Relaxed point defects in V2AlC (P63/mmc)

Each is one defect in a periodic cell, named by the atoms that it adds and removes. Nearby atoms may have rearranged, and its site needn't be the most stable one. Unless it was free, the lattice is the bulk crystal's, which may come from another functional.

One Al vacancy (Al23C24V48), relaxed in r2SCAN:
95
Lattice="-8.6558 -4.9974 0 8.6558 -4.9974 0 0 0 13.1165" pbc="T T T"
V -2.887 -8.327 1.122
V 0 -8.329 1.119
V 2.887 -8.327 1.122
V -4.332 -5.828 1.118
V -1.446 -5.83 1.122
V 1.446 -5.83 1.122
V 4.332 -5.828 1.118
V -2.885 -3.332 1.123
V 0 -3.337 1.118
V 2.885 -3.332 1.123
V -1.441 -0.836 1.122
V 1.441 -0.836 1.122
Al -1.442 -9.161 3.279
Al 1.442 -9.161 3.279
Al -2.889 -6.661 3.279
Al 0 -6.664 3.279
Al 2.889 -6.661 3.279
Al -4.328 -4.165 3.279
Al -1.442 -4.164 3.279
Al 1.442 -4.164 3.279
Al 4.328 -4.165 3.279
Al -2.886 -1.666 3.279
Al 0 -1.671 3.279
Al 2.886 -1.666 3.279
V -2.887 -8.327 5.437
V 0 -8.329 5.439
V 2.887 -8.327 5.437
V -4.332 -5.828 5.44
V -1.446 -5.83 5.437
V 1.446 -5.83 5.437
V 4.332 -5.828 5.44
V -2.885 -3.332 5.436
V 0 -3.337 5.44
V 2.885 -3.332 5.436
V -1.441 -0.836 5.437
V 1.441 -0.836 5.437
C -1.445 -7.495 6.563
C 1.445 -7.495 6.563
C -5.779 -4.993 6.574
C -2.885 -4.996 6.563
C 0 -5.007 6.574
C 2.885 -4.996 6.563
C 5.779 -4.993 6.574
C -4.326 -2.499 6.563
C -1.444 -2.5 6.563
C 1.444 -2.5 6.563
C 4.326 -2.499 6.563
C 0 -0.003 6.563
V -2.886 -6.663 7.684
V 0 -6.661 7.674
V 2.886 -6.663 7.684
V -7.211 -4.166 7.674
V -4.321 -4.164 7.688
V -1.446 -4.159 7.688
V 1.446 -4.159 7.688
V 4.321 -4.164 7.688
V 7.211 -4.166 7.674
V -2.888 -1.672 7.688
V 0 -1.667 7.684
V 2.888 -1.672 7.688
Al -2.816 -8.333 9.837
Al 2.816 -8.333 9.837
Al -1.404 -5.889 9.837
Al 1.404 -5.889 9.837
Al -7.244 -5.768 9.837
Al -4.321 -5.834 9.837
Al 4.321 -5.834 9.837
Al 7.244 -5.768 9.837
Al -2.885 -3.332 9.837
Al 0 -3.324 9.837
Al 2.885 -3.332 9.837
V -2.886 -6.663 11.991
V 0 -6.661 12.001
V 2.886 -6.663 11.991
V -7.211 -4.166 12.001
V -4.321 -4.164 11.987
V -1.446 -4.159 11.987
V 1.446 -4.159 11.987
V 4.321 -4.164 11.987
V 7.211 -4.166 12.001
V -2.888 -1.672 11.987
V 0 -1.667 11.991
V 2.888 -1.672 11.987
C -1.445 -7.495 13.112
C 1.445 -7.495 13.112
C -5.779 -4.993 13.101
C -2.885 -4.996 13.112
C 0 -5.007 13.101
C 2.885 -4.996 13.112
C 5.779 -4.993 13.101
C -4.326 -2.499 13.112
C -1.444 -2.5 13.112
C 1.444 -2.5 13.112
C 4.326 -2.499 13.112
C 0 -0.003 13.112
